Relaxed structures from a DFT study of Al in place of Hf at the 180° domain wall on (010) in polar orthorhombic (Pca21) Hf0.5Zr0.5O2

They can include metastable forms and reference structures, such as a clean host or a free molecule. Learned potentials proposed many of the starting structures, and made any amorphous part.

The defect with the wall at one place (AlHf27O112Zr28, charge -1), relaxed in r2SCAN+rVV10:
168
Lattice="5.0629 5.2509 0 -5.0629 5.2509 0 0.001 0.0001 35.2089" pbc="T T T"
O -1.221 1.373 0.219
O -3.769 6.503 0.221
O 1.294 6.503 0.221
O -1.221 6.624 0.219
Hf 0.077 2.802 1.152
Zr -2.457 5.074 1.157
Zr 2.606 5.074 1.157
Hf 0.077 8.053 1.152
O -3.108 3.271 2.114
O 1.955 3.271 2.114
O -0.567 4.553 2.142
O -0.567 9.804 2.142
O -0.547 1.924 2.877
O -3.091 5.902 2.901
O 1.972 5.902 2.901
O -0.547 7.175 2.877
Hf 0.119 0.167 3.863
Hf 0.119 5.418 3.863
Zr -2.412 7.707 3.856
Zr 2.651 7.707 3.856
O -1.131 3.848 4.829
O -3.678 4.02 4.827
O 1.385 4.02 4.827
O -1.131 9.099 4.829
O -1.136 1.223 5.228
O -1.136 6.474 5.228
O -3.683 6.646 5.23
O 1.38 6.646 5.23
Hf 0.125 2.791 6.207
Zr -2.406 5.081 6.215
Zr 2.657 5.081 6.215
Hf 0.125 8.042 6.208
O -3.099 3.289 7.178
O 1.964 3.289 7.178
O -0.556 4.535 7.204
O -0.557 9.786 7.205
O -0.555 1.903 7.894
O -3.098 5.921 7.92
O 1.965 5.921 7.921
O -0.555 7.154 7.895
Hf 0.14 0.162 8.917
Hf 0.138 5.412 8.915
Zr -2.391 7.711 8.91
Zr 2.672 7.712 8.911
O -1.102 3.839 9.876
O -3.649 4.03 9.876
O 1.414 4.028 9.874
O -1.102 9.09 9.879
O -1.116 1.216 10.265
O -1.116 6.47 10.266
O 1.4 6.649 10.267
O -3.663 6.652 10.267
Hf 0.149 2.791 11.268
Zr -2.379 5.083 11.277
Zr 2.679 5.08 11.27
Hf 0.149 8.038 11.267
O -3.076 3.288 12.22
O 1.984 3.288 12.227
O -0.53 4.54 12.247
O -0.545 9.779 12.258
O -0.552 1.894 12.932
O -0.54 7.155 12.943
O -3.089 5.931 12.961
O 1.978 5.922 12.962
Hf 0.149 0.167 13.966
Hf 0.165 5.407 13.982
Zr -2.372 7.722 13.976
Zr 2.673 7.702 13.966
O -1.08 3.825 14.9
O -3.637 4.025 14.89
O 1.441 4.031 14.927
O -1.078 9.095 14.963
O -1.107 1.218 15.317
O -1.106 6.467 15.306
O -3.658 6.649 15.302
O 1.408 6.645 15.32
Hf 0.145 2.765 16.337
Zr -2.366 5.064 16.27
Zr 2.72 5.087 16.364
Hf 0.167 8.061 16.354
O -3.013 3.247 17.207
O 1.995 3.282 17.236
O -0.532 4.512 17.261
O -0.453 9.812 17.372
O -0.486 1.822 18.04
O -3.052 5.892 17.962
O 1.907 5.901 18.009
O -0.591 7.166 17.985
Al -4.666 5.493 18.74
Hf 0.021 5.43 18.99
Zr -2.489 7.723 19.001
Zr 2.613 7.658 19
O -3.86 4.063 19.811
O -1.257 3.896 19.896
O 1.256 4.008 19.914
O -1.312 9.043 20.018
O 1.222 1.343 20.233
O -1.256 6.475 20.349
O 1.254 6.638 20.319
O 3.766 6.592 20.463
Zr -2.573 5.081 21.232
Zr 2.601 5.088 21.244
Hf 0.014 8.078 21.246
Hf 0.006 2.791 21.261
O 1.876 3.261 22.242
O 1.894 8.534 22.198
O -0.655 4.55 22.259
O -0.613 9.817 22.292
O -3.171 5.902 23.021
O 1.912 5.896 23.035
O -0.615 7.196 23.007
O -0.599 1.961 23.057
Hf 0.03 5.429 23.938
Zr -2.502 7.707 23.944
Zr 2.563 7.702 23.938
Hf 0.032 0.191 23.981
O 1.263 3.891 24.926
O -1.253 3.997 24.931
O 3.81 3.998 24.936
O 1.268 9.14 24.916
O 1.3 1.38 25.373
O -1.218 6.502 25.366
O 3.834 6.51 25.386
O 1.296 6.634 25.364
Hf 0.001 2.807 26.278
Zr -2.523 5.079 26.284
Zr 2.527 5.081 26.286
Hf 0.002 8.052 26.275
O -1.867 3.28 27.266
O 0.652 4.554 27.292
O -1.869 8.527 27.264
O 0.654 9.804 27.285
O 0.633 1.937 28.031
O 0.636 7.187 28.03
O -1.882 5.898 28.057
O 3.176 5.895 28.061
Hf -0.015 0.173 28.987
Hf -0.015 5.427 28.993
Zr -2.546 7.705 28.982
Zr 2.518 7.704 28.983
O 1.254 3.86 29.974
O -1.262 4.014 29.972
O 3.801 4.013 29.972
O 1.254 9.111 29.972
O -1.273 1.392 30.388
O -3.821 6.481 30.384
O 1.242 6.482 30.386
O -1.274 6.643 30.388
Hf -0.004 2.795 31.33
Zr -2.537 5.082 31.336
Zr 2.527 5.082 31.336
Hf -0.004 8.047 31.33
O -1.861 3.279 32.303
O 0.658 4.551 32.327
O -1.861 8.53 32.303
O 0.658 9.802 32.327
O 0.669 1.933 33.066
O -1.853 5.895 33.095
O 3.21 5.895 33.095
O 0.669 7.184 33.067
Hf 0.028 0.178 34.042
Hf 0.028 5.429 34.041
Zr -2.501 7.699 34.035
Zr 2.562 7.699 34.035
O -1.191 3.879 34.985
O -3.738 3.997 34.987
O 1.325 3.997 34.987
O -1.191 9.13 34.985
